Relaxed structures from a DFT study of these cases:
- an O vacancy with added F near the interface of amorphous HfO2 on amorphous Al2O3
- an O vacancy near the interface of amorphous HfO2 on amorphous Al2O3

They can include metastable forms and reference structures, such as a clean host or a free molecule. Learned potentials proposed many of the starting structures, and made any amorphous part.

A periodic cell (Al52FHf40O157, net moment 1 μB), relaxed in r2SCAN:
250
Lattice="11 0 0 0 11 0 0 0 23.3476" pbc="T T T"
Al 7.784 5.74 0.005
Al 3.31 7.175 0.029
O 0.764 4.525 0.152
Hf 0.05 6.56 0.265
Hf 1.199 9.514 0.337
Hf 4.705 2.303 0.444
O 2.427 0.178 0.524
O 9.681 3.081 0.513
O 3.762 5.466 0.529
O 7.108 7.263 0.636
Hf 8.176 1.845 0.816
Hf 4.516 10.005 0.985
Hf 8.058 8.954 1.106
O 1.742 7.62 1.176
O 10.031 8.216 1.159
O 4.424 7.84 1.333
O 8.598 10.98 1.465
O 7.485 4.974 1.601
O 1.001 1.946 1.675
Hf 5.367 5.827 1.849
O 6.306 9.833 1.829
O 5.067 3.76 1.948
O 4.405 1.143 2.001
O 10.191 5.628 2.015
Hf 0.072 3.768 2.158
O 0.858 9.886 2.336
O 7.045 1.757 2.588
O 3.418 9.933 2.657
Hf 2.348 0.729 2.754
O 1.652 4.423 3.031
Hf 2.892 7.993 3.083
Hf 10.653 8.367 3.147
O 8.437 9.041 3.179
O 3.903 6.276 3.314
Hf 8.438 5.244 3.356
Hf 7.365 10.904 3.401
O 9.542 3.452 3.527
O 6.591 6.448 3.499
Hf 5.297 2.623 3.652
O 1.16 7.204 3.711
O 3.486 1.822 4.127
O 9.423 6.955 4.162
O 7.085 3.938 4.346
O 1.264 0.846 4.441
O 8.981 0.544 4.462
O 4.513 4.22 4.595
Hf 2.62 5.134 4.596
Hf 7.47 7.916 4.731
O 6.379 9.732 4.77
O 3.222 8.496 4.971
O 10.764 9.152 4.984
O 6.457 1.505 5.087
Hf 8.396 2.479 5.066
Hf 10.774 0.102 5.487
O 1.906 3.485 5.532
Hf 5.72 5.533 5.631
O 7.762 6.008 5.715
O 5.772 7.558 5.876
O 1.342 6.022 6.038
Hf 4.643 9.249 6.05
O 4.182 0.23 6.053
Hf 2.641 1.606 6.092
O 10.063 5.022 6.061
Hf 10.56 7.149 6.05
O 10.274 2.041 6.193
O 8.601 8.539 6.228
O 3.821 5.83 6.475
O 1.418 0.003 6.824
O 8.094 3.152 6.914
O 4.362 2.796 6.958
Hf 0.652 4.101 6.983
Hf 5.646 1.201 7.172
O 0.936 8.194 7.301
O 7.712 0.788 7.369
Hf 8.434 5.079 7.438
O 9.896 10.57 7.421
O 6.289 5.002 7.509
Hf 7.916 9.788 7.55
Hf 2.559 6.928 7.661
O 5.869 10.096 7.699
O 1.646 2.429 7.795
O 9.684 6.818 7.827
O 3.703 8.67 7.865
Hf 9.386 1.698 8.096
O 10.112 3.742 8.383
O 1.495 5.312 8.399
Hf 0.647 9.917 8.352
O 3.852 0.762 8.632
Hf 4.875 4.015 8.586
O 5.988 2.338 8.908
O 8.222 8.878 9.226
O 0.047 0.884 9.328
O 4.11 5.891 9.283
Hf 4.284 9.925 9.438
O 8.395 5.423 9.504
Hf 2.185 1.648 9.594
O 3.196 3.495 9.655
O 2.104 10.322 9.75
Hf 9.424 7.27 9.82
O 8.761 2.222 9.938
O 2.217 7.288 9.94
O 10.959 8.661 9.899
O 5.775 8.463 10.067
Hf 2.207 5.202 10.283
Hf 9.671 4.001 10.362
O 5.889 10.935 10.392
O 0.827 3.727 10.515
O 5.572 3.973 10.775
Hf 4.524 7.146 10.848
Hf 5.613 1.869 10.859
O 10.52 5.957 10.987
Hf 7.364 9.643 10.997
Hf 10.105 0.774 11.228
O 3.718 1.46 11.212
O 3.598 8.947 11.246
Hf 1.487 8.873 11.335
O 8.443 7.861 11.519
O 1.25 1.413 11.581
O 8.146 0.36 11.858
F 8.077 4.345 11.859
O 10.094 2.729 12.011
O 3.225 5.924 12.014
O 6.141 6.463 12.021
Al 6.367 4.71 12.106
O 10.931 10.095 12.105
Al 0.834 3.118 12.2
Al 2.728 1.191 12.691
O 6.421 2.2 12.715
Al 10.752 6.195 12.728
O 1.094 7.407 12.81
Al 7.466 7.341 12.938
O 6.865 9.108 12.962
O 0.658 4.719 13.085
O 2.1 10.46 13.217
Al 8.11 1.397 13.338
O 2.227 2.871 13.344
O 9.056 6.141 13.47
O 4.243 0.643 13.626
Al 2.732 6.611 13.609
O 9.817 0.786 13.683
Al 0.309 10.696 13.85
O 6.625 4.61 13.875
O 3.522 8.197 13.998
Al 5.59 1.583 14.182
Al 8.372 4.596 14.195
Al 3.563 10.022 14.244
O 8.649 2.871 14.28
O 6.997 0.537 14.527
O 4.398 5.879 14.474
Al 6.83 9.767 14.609
Al 1.521 4.079 14.652
O 6.789 7.294 14.727
O 0.849 1.21 14.912
Al 10.229 2.135 14.927
Al 4.901 7.556 15.006
O 1.955 5.832 15.059
Al 5.394 4.636 15.154
O 10.793 9.665 15.201
O 5.186 9.501 15.262
O 5.219 2.834 15.401
O 10.819 3.844 15.36
O 8.191 9.232 15.622
O 3.076 10.818 15.768
O 8.415 5.227 15.882
Al 8.176 7.395 15.938
Al 2.193 1.35 16.033
O 2.398 3.205 15.977
O 9.956 7.112 16.179
O 9.622 1.248 16.327
Al 9.316 10.447 16.353
Al 10.253 5.214 16.469
Al 0.053 8.482 16.485
O 4.306 7.362 16.672
Al 2.28 6.278 16.793
O 5.856 4.918 16.899
Al 4.341 10.32 16.995
O 1.623 7.947 17.129
Al 5.506 2.411 17.169
O 5.307 0.738 17.325
O 7.246 2.873 17.388
Al 7.623 4.683 17.393
O 0.726 5.549 17.365
O 7.345 7.205 17.513
Al 8.512 1.675 17.591
O 10.343 9.713 17.627
O 8.019 10.998 17.629
O 2.498 1.561 17.741
Al 2.541 3.398 17.771
Al 5.593 7.643 17.826
O 3.191 5.189 17.879
O 9.601 4.407 17.971
O 5.519 9.36 18.026
O 2.958 10.086 18.196
O 4.407 3.182 18.413
Al 4.888 4.998 18.464
Al 2.114 8.671 18.678
Al 6.862 10.279 18.703
O 1.175 3.557 18.941
Al 0.175 5.061 19.042
O 7.629 5.159 19.112
Al 2.688 0.522 19.248
O 9.15 2.076 19.153
O 5.307 6.598 19.183
Al 10.691 10.391 19.237
Al 8.008 7.013 19.297
O 0.856 0.652 19.542
O 9.727 6.924 19.522
O 7.645 8.895 19.519
Al 8.838 3.866 19.618
O 0.684 9.007 19.674
O 3.064 7.94 19.939
O 1.123 6.28 19.968
O 6.705 0.46 20.095
Al 1 2.321 20.198
O 2.753 2.009 20.284
O 5.357 4.454 20.273
Al 3.978 3.228 20.399
O 9.454 10.793 20.402
Al 8.274 1.296 20.544
Al 0.012 7.582 20.473
O 3.783 10.666 20.536
O 10.291 4.253 20.561
Al 2.695 6.334 20.789
O 7.849 3.064 20.875
Al 5.726 6.11 20.995
O 7.258 7.012 21.012
O 2.984 4.553 21.12
Al 3.979 8.911 21.144
Al 7.247 8.749 21.229
Al 5.286 0.332 21.262
O 5.074 2.262 21.423
O 5.661 9.401 21.542
Al 6.393 3.509 21.655
O 4.324 6.987 21.719
O 0.489 2.428 21.91
O 0.078 8.114 22.182
Al 9.543 10.64 22.153
O 8.478 1.025 22.314
Al 10.389 3.886 22.367
O 6.4 5.119 22.419
O 1.942 6.369 22.433
O 8.388 9.322 22.452
O 9.445 5.556 22.729
O 3.12 8.982 22.78
Al 2.513 4.582 22.904
O 0.085 10.973 22.89
O 5.184 0.408 23.04
O 2.839 2.818 23.227
Al 1.359 1.567 23.282
O 6.633 2.741 23.3

A periodic cell (Al52FHf40O157, charge +1), relaxed in r2SCAN:
250
Lattice="11 0 0 0 11 0 0 0 23.3476" pbc="T T T"
Al 3.312 7.162 0.014
O 0.766 4.516 0.151
Hf 0.064 6.554 0.224
Hf 4.711 2.31 0.434
Hf 1.199 9.489 0.355
O 9.686 3.085 0.521
O 3.764 5.457 0.533
O 2.433 0.158 0.562
O 7.127 7.27 0.633
Hf 8.189 1.841 0.813
Hf 4.534 9.994 0.965
Hf 8.099 8.944 1.106
O 1.761 7.586 1.168
O 10.093 8.24 1.157
O 4.432 7.835 1.319
O 8.608 10.977 1.49
O 7.503 4.987 1.579
O 0.992 1.927 1.685
Hf 5.376 5.828 1.827
O 6.33 9.826 1.807
O 5.093 3.77 1.942
O 4.431 1.175 2.015
O 10.226 5.677 2.038
Hf 0.092 3.768 2.134
O 0.947 9.783 2.396
O 7.098 1.774 2.635
O 3.5 9.947 2.679
Hf 2.363 0.71 2.755
O 1.685 4.382 3.009
Hf 2.924 8.011 3.05
Hf 10.716 8.213 3.151
O 8.452 9.004 3.181
Hf 8.443 5.252 3.319
O 3.949 6.301 3.328
Hf 7.382 10.884 3.365
O 9.558 3.478 3.526
O 6.619 6.455 3.505
Hf 5.278 2.634 3.64
O 1.256 7.079 3.69
O 3.462 1.834 4.123
O 9.434 6.929 4.219
O 7.088 3.965 4.337
O 1.248 0.829 4.434
O 8.974 0.526 4.475
O 4.487 4.234 4.567
Hf 2.571 5.199 4.557
Hf 7.474 7.924 4.737
O 6.392 9.739 4.767
Hf 8.395 2.483 5.01
O 3.192 8.48 4.969
O 10.796 9.082 4.975
O 6.447 1.538 5.115
Hf 10.763 0.046 5.455
O 1.878 3.535 5.539
Hf 5.699 5.551 5.571
O 7.743 6.027 5.767
O 5.747 7.566 5.849
O 4.137 0.222 6.031
Hf 4.617 9.257 6.014
Hf 2.606 1.63 6.062
O 1.308 6.066 6.058
O 10.277 2.045 6.159
O 10.033 5.091 6.168
Hf 10.461 7.171 6.158
O 8.599 8.537 6.273
O 3.806 5.795 6.493
O 1.403 0.003 6.824
O 4.296 2.764 6.875
O 8.111 3.152 6.883
Hf 0.651 4.151 6.994
Hf 5.635 1.2 7.103
O 7.723 0.785 7.44
O 0.848 8.175 7.38
O 9.892 10.592 7.408
O 6.254 4.995 7.473
Hf 8.351 5.077 7.466
Hf 2.554 6.943 7.647
Hf 7.899 9.805 7.587
O 5.857 10.106 7.672
O 1.579 2.443 7.818
O 3.663 8.704 7.835
Hf 9.411 1.744 8.029
O 9.509 6.827 7.977
O 10.064 3.806 8.406
O 1.466 5.358 8.426
Hf 0.669 9.95 8.358
Hf 4.793 4.012 8.458
O 3.813 0.793 8.611
O 5.938 2.325 8.792
O 4.084 5.916 9.246
O 10.984 0.81 9.359
O 8.383 9.246 9.392
Hf 4.272 9.971 9.401
Hf 2.198 1.666 9.595
O 3.198 3.517 9.65
O 8.148 5.377 9.673
O 2.119 10.354 9.758
O 8.838 2.171 9.94
Hf 9.486 7.425 9.911
O 2.262 7.332 9.968
O 5.768 8.482 9.974
O 0.003 8.694 9.965
Hf 2.229 5.232 10.288
Hf 9.743 3.971 10.397
O 5.862 10.991 10.392
O 0.851 3.74 10.519
O 5.686 4.036 10.482
Hf 5.603 1.964 10.806
Hf 4.47 7.185 10.822
Al 6.913 5.104 10.974
O 10.472 5.97 10.974
Hf 7.201 9.6 11.081
O 3.727 1.535 11.214
O 3.65 9.012 11.248
Hf 10.184 0.812 11.287
Hf 1.545 8.919 11.411
O 8.395 7.853 11.54
O 1.282 1.428 11.586
O 8.256 0.239 11.757
O 6.214 6.478 11.805
F 8.152 4.241 11.854
O 10.165 2.734 12.018
O 3.236 5.959 12.001
O 10.975 10.114 12.117
Al 0.9 3.143 12.219
O 6.478 2.063 12.622
Al 2.769 1.206 12.705
Al 10.751 6.202 12.741
O 1.087 7.418 12.791
Al 7.421 7.226 12.985
O 6.762 9.044 12.98
O 0.691 4.739 13.063
O 2.123 10.459 13.204
Al 8.11 1.347 13.291
O 2.257 2.88 13.361
O 9.051 6.13 13.448
O 4.26 0.635 13.619
O 9.845 0.793 13.626
Al 2.779 6.593 13.636
O 6.657 4.718 13.885
Al 0.335 10.701 13.878
O 3.519 8.213 13.993
Al 5.628 1.579 14.136
O 8.65 2.84 14.236
Al 8.312 4.57 14.183
Al 3.579 10.03 14.258
O 7.019 0.483 14.481
O 4.37 5.915 14.483
Al 6.819 9.717 14.637
Al 1.529 4.086 14.676
O 6.769 7.325 14.755
O 0.849 1.215 14.906
Al 10.217 2.14 14.912
Al 4.882 7.566 15.04
Al 5.426 4.646 15.056
O 1.942 5.839 15.062
O 10.8 9.663 15.199
O 5.231 2.832 15.336
O 10.825 3.838 15.341
O 5.171 9.505 15.292
O 8.205 9.213 15.621
O 3.06 10.822 15.765
O 8.447 5.233 15.889
Al 2.191 1.355 16.044
O 2.402 3.206 15.988
Al 8.186 7.369 15.951
O 9.97 7.113 16.179
O 9.601 1.231 16.297
Al 9.309 10.433 16.36
Al 10.257 5.206 16.469
Al 0.061 8.48 16.487
O 4.295 7.373 16.703
Al 2.285 6.278 16.802
O 5.838 4.896 16.874
Al 4.347 10.341 16.994
Al 5.501 2.445 17.112
O 1.627 7.946 17.131
O 5.296 0.771 17.274
O 7.25 2.87 17.355
Al 7.601 4.676 17.364
O 0.737 5.535 17.358
O 7.34 7.209 17.519
Al 8.499 1.664 17.575
O 10.352 9.715 17.626
O 8.018 10.982 17.633
O 2.489 1.56 17.749
Al 2.551 3.399 17.78
Al 5.594 7.66 17.844
O 3.19 5.196 17.898
O 9.634 4.392 17.98
O 5.526 9.381 18.037
O 2.969 10.089 18.196
O 4.408 3.182 18.406
Al 4.896 5 18.445
Al 2.129 8.672 18.673
Al 6.884 10.261 18.728
O 1.194 3.552 18.956
Al 0.181 5.043 19.032
O 9.134 2.063 19.139
O 7.635 5.145 19.088
O 5.322 6.596 19.191
Al 10.704 10.391 19.234
Al 2.695 0.52 19.251
Al 8.004 6.993 19.301
O 9.721 6.923 19.524
O 7.635 8.87 19.546
O 0.866 0.648 19.557
Al 8.847 3.856 19.6
O 0.695 9.004 19.667
O 3.072 7.932 19.935
O 1.123 6.27 19.96
O 6.715 0.448 20.109
Al 1.018 2.316 20.208
O 2.77 1.999 20.296
O 5.378 4.444 20.267
Al 3.997 3.221 20.38
O 9.463 10.787 20.397
Al 8.283 1.293 20.546
Al 0.017 7.578 20.453
O 3.796 10.655 20.54
O 10.296 4.238 20.561
Al 2.698 6.32 20.77
O 7.871 3.065 20.888
Al 5.721 6.098 20.994
O 7.269 6.982 21.04
O 3.003 4.543 21.119
Al 3.983 8.904 21.145
Al 5.292 0.328 21.264
Al 7.248 8.724 21.256
O 5.085 2.26 21.426
O 5.664 9.388 21.581
Al 6.403 3.504 21.65
O 4.325 6.981 21.721
O 0.493 2.413 21.92
Al 9.565 10.63 22.142
O 0.088 8.106 22.169
O 8.499 1.015 22.321
Al 10.389 3.87 22.355
O 6.375 5.108 22.436
O 1.946 6.35 22.42
O 8.412 9.313 22.456
O 9.452 5.548 22.729
O 3.111 8.975 22.781
Al 2.52 4.569 22.895
O 0.095 10.96 22.912
O 5.181 0.416 23.044
O 2.835 2.805 23.237
Al 1.36 1.548 23.291
O 6.647 2.732 23.306
Al 7.782 5.752 23.314

A periodic cell (Al52FHf40O157, charge +1), relaxed in r2SCAN:
250
Lattice="11 0 0 0 11 0 0 0 23.3476" pbc="T T T"
Al 3.304 7.173 0.033
O 0.757 4.526 0.159
Hf 0.051 6.564 0.246
Hf 1.192 9.511 0.355
Hf 4.696 2.308 0.452
O 9.675 3.09 0.526
O 3.755 5.465 0.542
O 2.423 0.177 0.551
O 7.115 7.27 0.632
Hf 8.175 1.851 0.824
Hf 4.519 10.001 0.981
Hf 8.073 8.95 1.106
O 1.741 7.613 1.185
O 10.062 8.243 1.155
O 4.423 7.839 1.335
O 8.595 10.988 1.484
O 7.488 4.986 1.594
O 0.989 1.946 1.69
Hf 5.368 5.828 1.846
O 6.317 9.832 1.812
O 4.417 1.161 2.021
O 5.072 3.767 1.961
O 10.205 5.668 2.03
Hf 0.078 3.78 2.153
O 0.892 9.854 2.373
O 7.079 1.776 2.644
O 3.45 9.944 2.669
Hf 2.35 0.726 2.761
O 1.663 4.408 3.035
Hf 2.909 8.006 3.076
Hf 10.686 8.293 3.143
O 8.447 9.031 3.178
Hf 8.435 5.267 3.341
O 3.926 6.292 3.333
Hf 7.38 10.892 3.375
O 9.545 3.485 3.534
O 6.598 6.465 3.5
Hf 5.285 2.634 3.665
O 1.209 7.151 3.715
O 3.479 1.821 4.144
O 9.427 6.96 4.194
O 7.083 3.97 4.348
O 1.257 0.851 4.449
O 8.963 0.543 4.489
O 4.499 4.229 4.602
Hf 2.6 5.175 4.585
Hf 7.464 7.937 4.736
O 6.352 9.75 4.738
Hf 8.387 2.499 5.034
O 3.211 8.514 4.975
O 10.785 9.128 4.976
O 6.442 1.557 5.16
Hf 10.764 0.08 5.47
O 1.906 3.518 5.553
Hf 5.713 5.554 5.611
O 7.752 6.045 5.738
O 5.759 7.58 5.876
Hf 4.637 9.275 6.03
O 4.162 0.254 6.098
Hf 2.614 1.623 6.085
O 10.062 5.087 6.129
O 1.336 6.053 6.054
Hf 10.53 7.186 6.095
O 10.285 2.062 6.162
O 8.578 8.607 6.228
O 3.82 5.834 6.488
O 1.406 0.008 6.835
O 8.119 3.166 6.901
O 4.327 2.806 6.974
Hf 0.66 4.142 6.992
Hf 5.645 1.237 7.174
O 0.917 8.199 7.33
O 9.894 10.612 7.414
O 7.72 0.807 7.494
O 6.282 5.002 7.494
Hf 8.411 5.109 7.453
Hf 7.908 9.819 7.592
Hf 2.567 6.946 7.656
O 5.87 10.115 7.704
O 1.593 2.428 7.822
O 9.578 6.929 7.863
O 3.694 8.694 7.854
Hf 9.43 1.758 8.042
O 10.104 3.779 8.393
O 1.478 5.352 8.418
Hf 0.644 9.927 8.361
Hf 4.853 4.041 8.56
O 3.864 0.807 8.692
O 5.989 2.383 8.909
O 4.102 5.904 9.277
O 10.987 0.816 9.371
O 8.382 9.232 9.391
Hf 4.265 9.944 9.423
O 8.389 5.452 9.52
Hf 2.174 1.662 9.612
O 3.184 3.504 9.653
O 2.106 10.345 9.751
O 8.855 2.177 9.95
Hf 9.419 7.332 9.867
O 10.99 8.65 9.927
O 2.259 7.311 9.969
O 5.784 8.456 10.033
Hf 2.21 5.217 10.286
Hf 9.656 4.033 10.368
O 5.838 10.949 10.444
O 0.814 3.755 10.527
Hf 5.529 1.904 10.84
O 5.526 3.994 10.794
Hf 4.487 7.161 10.848
O 10.497 5.994 10.995
Hf 7.231 9.603 11.078
Hf 10.156 0.869 11.284
O 3.655 1.496 11.25
O 3.622 8.983 11.251
Hf 1.5 8.901 11.366
O 8.372 7.848 11.526
O 1.221 1.45 11.616
O 8.213 0.292 11.766
F 8.045 4.33 11.828
O 3.218 5.933 12.02
O 6.109 6.481 12.031
O 10.101 2.788 12.055
Al 6.346 4.737 12.098
O 10.937 10.123 12.093
Al 0.843 3.177 12.224
Al 2.701 1.209 12.739
O 6.42 2.128 12.672
Al 10.741 6.221 12.743
O 1.082 7.432 12.819
Al 7.441 7.307 12.979
O 6.813 9.081 13.012
O 0.669 4.765 13.096
O 2.088 10.456 13.215
Al 8.084 1.361 13.298
O 2.215 2.897 13.37
O 9.03 6.13 13.464
O 9.812 0.796 13.64
Al 2.726 6.604 13.625
O 4.216 0.648 13.654
O 6.613 4.604 13.857
Al 0.298 10.686 13.857
O 3.51 8.195 14.003
Al 5.586 1.573 14.179
Al 8.359 4.575 14.203
O 8.611 2.844 14.262
Al 3.543 10.018 14.261
O 6.994 0.51 14.499
O 4.385 5.879 14.479
Al 1.507 4.089 14.681
Al 6.803 9.753 14.657
O 6.769 7.274 14.755
O 0.829 1.205 14.905
Al 10.2 2.132 14.914
Al 4.879 7.551 15.028
O 1.946 5.837 15.078
Al 5.39 4.64 15.151
O 10.766 9.657 15.198
O 10.787 3.846 15.341
O 5.159 9.497 15.286
O 5.218 2.843 15.376
O 8.173 9.217 15.642
O 3.029 10.794 15.779
O 8.396 5.22 15.883
O 2.368 3.196 15.996
Al 8.16 7.379 15.962
Al 2.165 1.338 16.051
O 9.942 7.105 16.181
O 9.59 1.236 16.309
Al 9.295 10.436 16.368
Al 10.233 5.208 16.476
Al 0.04 8.477 16.49
O 4.296 7.363 16.694
Al 2.261 6.273 16.814
O 5.842 4.91 16.901
Al 4.323 10.318 17
O 1.608 7.943 17.138
Al 5.488 2.421 17.153
O 5.278 0.749 17.255
O 7.23 2.866 17.382
Al 7.611 4.67 17.401
O 0.707 5.538 17.37
O 7.332 7.2 17.533
Al 8.493 1.668 17.591
O 10.337 9.713 17.63
O 8.005 10.988 17.64
O 2.477 1.552 17.755
Al 2.528 3.389 17.788
Al 5.582 7.65 17.848
O 3.176 5.185 17.894
O 9.579 4.394 17.968
O 5.518 9.372 18.041
O 2.954 10.082 18.21
O 4.395 3.177 18.414
Al 4.877 4.996 18.469
Al 2.106 8.668 18.686
Al 6.875 10.255 18.733
O 1.159 3.554 18.952
Al 0.158 5.06 19.052
O 7.615 5.147 19.12
O 9.13 2.069 19.153
O 5.298 6.595 19.197
Al 10.684 10.39 19.243
Al 2.678 0.517 19.264
Al 8.001 6.994 19.314
O 9.724 6.898 19.52
O 7.646 8.873 19.545
O 0.848 0.647 19.561
Al 8.826 3.856 19.623
O 0.671 9.001 19.673
O 3.056 7.938 19.948
O 1.119 6.275 19.971
O 6.699 0.452 20.104
Al 0.993 2.319 20.211
O 2.746 2.008 20.294
O 5.351 4.447 20.278
Al 3.972 3.225 20.406
O 9.445 10.792 20.405
Al 0.004 7.575 20.468
O 3.777 10.664 20.548
Al 8.266 1.293 20.554
O 10.278 4.247 20.566
Al 2.689 6.331 20.793
O 7.844 3.059 20.89
Al 5.713 6.102 21.004
O 7.256 6.994 21.035
O 2.981 4.551 21.13
Al 3.971 8.91 21.154
Al 5.279 0.331 21.271
Al 7.24 8.733 21.254
O 5.068 2.26 21.433
O 5.655 9.395 21.562
Al 6.385 3.504 21.664
O 4.316 6.986 21.73
O 0.48 2.426 21.922
O 0.071 8.11 22.175
Al 9.547 10.641 22.154
O 8.481 1.025 22.327
Al 10.38 3.882 22.369
O 6.378 5.112 22.434
O 1.937 6.366 22.438
O 8.393 9.322 22.458
O 9.443 5.554 22.732
O 3.11 8.982 22.791
Al 2.508 4.58 22.911
O 0.084 10.972 22.905
O 5.173 0.414 23.049
O 2.828 2.816 23.24
Al 1.349 1.565 23.295
O 6.628 2.737 23.316
Al 7.776 5.747 23.336
